Monoclinic AgInTeSe from first principles

This crystal was derived from AgInTe2 (Pna21; itself a constructed crystal) by rearranging the Ag and In atoms into a pattern of space group P21, then replacing 50% of the Te by Se in an ordered pattern.

How was it computed?
The geometry is from r2SCAN (VASP, 450 eV cutoff) under symmetry constraints. Single-point runs followed with the hybrid HSE06 (VASP). Values from PBEsol (VASP) follow a separate relaxation.

Computing times, on virtual CPUs of a shared Intel Xeon server
Method | k-points | One run
r2SCAN (VASP) | 4×3×4 | not given
r2SCAN (GPAW) | 4×3×4 | 25 min on 8 CPUs
PBEsol (VASP) | 4×3×4 | not given
r2SCAN+rVV10 (VASP) | 4×3×4 | not given
MS0 (VASP) | 4×3×4 | not given
HSE12s (VASP) | 2×2×2 | not given
HSE06 (VASP) | 2×2×2 | not given
One run is the wall time to compute the 16-atom cell from scratch, at fixed geometry with those k-points, plus any analysis of its bands, orbitals and charges, which differs between methods.

Spin-orbit coupling is left out of the properties listed below, though the crystal holds Te.

What does the calculation predict?
Method | Band gap (eV) | Formation energy (eV/atom) | Volume per atom (Å³)
r2SCAN | 0.16 | −0.406 | 31.13
HSE06 | 0.63 | n/a | n/a
PBEsol | 0.00 | −0.251 | 30.18

The r2SCAN gap is so narrow that the bands may be crossed or inverted.

What is known of its stability?
At 0 K, the machine-learned potential MACE-MPA-0 finds no imaginary vibration at the zone centre. Its r2SCAN energy of mixing from AgInTe2 and AgInSe2 in the P21 structure is +11 meV/atom.

Where are the atoms?
The crystal is monoclinic (P21). Its primitive cell in fractional coordinates:
a, b, c = 7.634, 8.936, 7.3 Å; α, β, γ = 90°, 90°, 90.01°
Ag 0.0873 0.1207 0.0095
Ag 0.8891 0.8707 0.4742
Ag 0.4267 0.6266 0.5095
Ag 0.6249 0.8766 0.9742
In 0.5926 0.3757 0.0049
In 0.0798 0.6299 0.0122
In 0.9215 0.3716 0.5049
In 0.4342 0.1174 0.5122
Te 0.079 0.6315 0.6255
Te 0.4351 0.1158 0.1255
Te 0.0812 0.1125 0.6272
Te 0.4328 0.6348 0.1272
Se 0.9219 0.3752 0.1334
Se 0.5795 0.8769 0.6213
Se 0.9345 0.8704 0.1213
Se 0.5921 0.3721 0.6334